Relaxed structures: R-3m CaCN2(01-12) on Fm-3m PbS(110)

4 cells of CaCN2(01-12) on 3 of PbS(110), with [2-1-10] along [1-1-2]; the film is strained by −0.7% and −4.3% in the plane and +4.7% along its normal. The learned potential PET-MAD placed the film on the substrate, for up to three pairs of terminations. DFT then relaxed up to 6 Å on each side of the interface, with the rest of the substrate held and the rest of the film rigid, and the same atoms of each slab alone.

The interface (28 C, 28 Ca, 56 N, 33 Pb and 33 S atoms), relaxed in r2SCAN+rVV10:
178
Lattice="4.2033 5.9444 0 -8.4066 5.9444 0 0 0 56" pbc="T T F"
Pb 0.002 0.223 6.659
S -0.003 2.885 6.734
Pb -4.202 6.167 6.659
Pb 0.002 6.167 6.659
S -4.206 8.829 6.734
S -0.003 8.829 6.734
S -6.305 5.978 8.508
S -2.101 5.978 8.508
S 2.102 5.978 8.508
Pb -2.104 3.016 8.577
Pb 2.099 3.016 8.577
Pb -2.104 8.96 8.577
Pb -0.002 0.081 10.879
S 0.002 2.871 10.907
Pb -4.205 6.025 10.879
Pb -0.002 6.025 10.879
S -4.201 8.815 10.907
S 0.002 8.815 10.907
Pb -2.102 2.972 12.902
Pb 2.102 2.972 12.902
S -6.305 5.944 12.902
S -2.102 5.944 12.902
S 2.102 5.944 12.902
Pb -2.102 8.917 12.902
Pb 0 0 15.004
S -4.203 2.972 15.004
S 0 2.972 15.004
Pb -4.203 5.944 15.004
Pb 0 5.944 15.004
S -4.203 8.917 15.004
Pb -2.102 2.972 17.105
Pb 2.102 2.972 17.105
S -6.305 5.944 17.105
S -2.102 5.944 17.105
S 2.102 5.944 17.105
Pb -2.102 8.917 17.105
Pb 0 0 19.207
S -4.203 2.972 19.207
S 0 2.972 19.207
Pb -4.203 5.944 19.207
Pb 0 5.944 19.207
S -4.203 8.917 19.207
Pb -2.102 2.972 21.309
Pb 2.102 2.972 21.309
S -6.305 5.944 21.309
S -2.102 5.944 21.309
S 2.102 5.944 21.309
Pb -2.102 8.917 21.309
Pb -0.045 0.1 23.349
Pb -4.193 6.011 23.298
S -4.25 8.823 23.299
S 0.073 8.843 23.335
S -0.046 2.91 23.364
Pb 0.041 6.012 23.356
S 2.13 6.002 25.42
Pb -2.084 8.975 25.54
Pb 2.078 3.089 25.591
Pb -2.152 2.997 25.745
S -2.196 5.949 25.743
S -6.255 5.997 25.732
S -4.155 8.93 27.352
Pb 0.045 0.129 27.487
Pb -0.023 6.075 27.511
Pb -4.253 6.3 27.554
S -0.195 8.807 27.553
S 0.075 2.868 27.674
N -7.258 5.971 29.923
N -0.899 6.05 29.949
N -5.252 8.857 30.407
Ca 0.916 2.374 30.512
N -2.975 3.083 30.458
C -6.344 5.403 30.514
Ca -1.028 8.415 30.489
C -0.052 5.407 30.574
Ca -3.079 5.354 30.735
C -2.113 2.321 30.827
Ca 3.194 5.201 30.778
C -4.256 8.279 30.782
N -5.437 4.837 31.118
N -1.225 1.55 31.205
N 0.799 4.762 31.169
N -3.233 7.695 31.157
N 1.322 2.097 32.983
N -0.716 8.095 32.954
N -2.815 5.146 33.072
N 3.443 5.058 33.102
Ca -0.932 1.482 33.611
Ca -5.1 4.505 33.58
Ca 1.157 4.454 33.605
C -6.193 7.461 33.59
Ca -2.989 7.488 33.593
C 0.125 7.465 33.585
C -1.964 4.491 33.658
C -4.059 10.412 33.678
N -1.108 3.836 34.239
N 0.967 6.829 34.217
N -5.296 6.877 34.198
N -3.149 9.825 34.246
N -0.513 1.173 35.962
N -4.716 4.145 35.962
N 1.589 4.145 35.962
N -2.614 7.117 35.962
C 0.375 0.638 36.612
C -3.828 3.61 36.612
Ca -0.678 3.608 36.609
C 2.477 3.61 36.612
Ca -4.881 6.58 36.609
C -1.727 6.583 36.612
Ca 1.424 6.58 36.609
Ca -2.779 9.552 36.609
N -2.941 3.074 37.261
N -7.144 6.046 37.261
N -0.839 6.046 37.261
N -5.043 9.019 37.261
N -0.439 3.35 39.019
N -4.642 6.322 39.019
N 1.663 6.322 39.019
N -2.54 9.294 39.019
Ca -2.705 2.812 39.666
C 0.449 2.815 39.669
Ca -6.908 5.784 39.666
C -3.754 5.787 39.669
Ca -0.603 5.784 39.666
C 2.551 5.787 39.669
Ca -4.807 8.757 39.666
C -1.653 8.759 39.669
N 1.336 2.279 40.318
N -2.867 5.251 40.318
N 3.438 5.251 40.318
N -0.765 8.223 40.318
N -2.466 2.554 42.077
N -6.67 5.526 42.077
N -0.364 5.526 42.077
N -4.568 8.498 42.077
C -1.578 2.019 42.726
C -5.782 4.992 42.726
Ca -2.631 4.989 42.723
C 0.523 4.992 42.726
Ca -6.834 7.961 42.723
C -3.68 7.964 42.726
Ca -0.529 7.961 42.723
Ca -4.733 10.933 42.723
N -0.691 1.483 43.375
N -4.894 4.456 43.375
N 1.41 4.455 43.375
N -2.793 7.428 43.375
N -2.203 4.722 45.111
N -6.406 7.695 45.111
N -0.101 7.695 45.111
N -4.304 10.667 45.111
C -1.33 4.113 45.715
C -5.533 7.085 45.715
C 0.772 7.085 45.715
C -3.432 10.057 45.715
Ca -0.275 1.138 45.763
Ca -4.478 4.11 45.763
Ca 1.827 4.11 45.763
Ca -2.377 7.082 45.763
N -0.461 3.503 46.322
N -4.664 6.475 46.322
N 1.641 6.475 46.322
N -2.562 9.447 46.322
N 0.054 0.902 48.21
N -4.149 3.875 48.21
N 2.156 3.874 48.21
N -2.047 6.847 48.21
C -3.235 3.236 48.75
Ca -0.146 3.281 48.681
C -7.438 6.208 48.75
C -1.133 6.208 48.75
Ca -4.35 6.253 48.681
Ca 1.955 6.253 48.681
C -5.336 9.18 48.75
Ca -2.248 9.225 48.681
N -2.339 2.606 49.276
N -6.542 5.578 49.276
N -0.237 5.578 49.276
N -4.44 8.551 49.276

The strained slab of R-3m CaCN2(01-12) alone (28 C, 28 Ca and 56 N atoms), relaxed in r2SCAN+rVV10:
112
Lattice="4.2033 5.9444 0 -8.4066 5.9444 0 0 0 33.6" pbc="T T F"
N -3.097 3.028 7.225
N -7.301 5.999 7.225
N -0.995 6 7.225
N -5.199 8.972 7.225
Ca 1.014 2.349 7.795
C -2.201 2.393 7.752
Ca -3.189 5.322 7.794
Ca 3.116 5.321 7.795
C -6.404 5.366 7.752
C -0.099 5.366 7.752
C -4.303 8.338 7.752
Ca -1.087 8.294 7.794
N -1.287 1.748 8.284
N -5.49 4.72 8.283
N 0.814 4.72 8.284
N -3.388 7.693 8.283
N 1.321 2.131 10.15
N -2.882 5.103 10.15
N 3.423 5.103 10.15
N -0.78 8.075 10.15
Ca -0.968 1.522 10.715
Ca -5.17 4.494 10.715
Ca 1.134 4.494 10.715
Ca -3.069 7.467 10.715
C -2.011 4.49 10.758
C -6.215 7.462 10.758
C 0.091 7.462 10.758
C -4.113 10.434 10.758
N -1.139 3.876 11.362
N -5.342 6.849 11.362
N 0.963 6.848 11.362
N -3.24 9.821 11.362
N -0.552 1.181 13.093
N -4.755 4.154 13.093
N 1.55 4.154 13.093
N -2.654 7.126 13.093
C 0.336 0.647 13.743
C -3.867 3.619 13.743
Ca -0.717 3.616 13.74
C 2.438 3.619 13.743
Ca -4.92 6.588 13.74
C -1.766 6.591 13.743
Ca 1.385 6.588 13.74
Ca -2.818 9.56 13.74
N -2.98 3.083 14.392
N -7.184 6.055 14.392
N -0.879 6.055 14.392
N -5.082 9.027 14.392
N -0.478 3.358 16.15
N -4.681 6.33 16.15
N 1.624 6.33 16.15
N -2.579 9.303 16.15
Ca -2.744 2.821 16.797
C 0.41 2.824 16.8
Ca -6.948 5.793 16.797
C -3.793 5.796 16.8
Ca -0.643 5.793 16.797
C 2.512 5.796 16.8
Ca -4.846 8.765 16.797
C -1.692 8.768 16.8
N 1.297 2.287 17.449
N -2.906 5.26 17.449
N 3.399 5.259 17.449
N -0.804 8.232 17.449
N -2.505 2.563 19.207
N -6.709 5.535 19.207
N -0.404 5.535 19.207
N -4.607 8.507 19.207
C -1.618 2.028 19.857
C -5.821 5 19.857
Ca -2.67 4.997 19.854
C 0.484 5 19.857
Ca -6.873 7.97 19.854
C -3.719 7.972 19.857
Ca -0.569 7.97 19.854
Ca -4.772 10.942 19.854
N -0.73 1.492 20.506
N -4.934 4.464 20.506
N 1.371 4.464 20.506
N -2.832 7.436 20.506
N -2.242 4.731 22.242
N -6.445 7.703 22.242
N -0.14 7.703 22.242
N -4.343 10.675 22.242
C -1.369 4.121 22.845
C -5.572 7.093 22.845
C 0.733 7.093 22.845
C -3.471 10.066 22.845
Ca -0.314 1.146 22.894
Ca -4.518 4.118 22.894
Ca 1.788 4.118 22.894
Ca -2.416 7.09 22.894
N -0.5 3.511 23.453
N -4.703 6.484 23.453
N 1.602 6.484 23.453
N -2.602 9.456 23.453
N 0.015 0.911 25.341
N -4.188 3.883 25.341
N 2.117 3.883 25.341
N -2.086 6.855 25.341
Ca -0.186 3.289 25.812
Ca -4.389 6.262 25.812
Ca 1.916 6.261 25.812
Ca -2.287 9.234 25.812
C -3.274 3.245 25.881
C -7.477 6.217 25.881
C -1.172 6.217 25.881
C -5.376 9.189 25.881
N -2.378 2.615 26.406
N -6.581 5.587 26.406
N -0.276 5.587 26.406
N -4.48 8.559 26.406
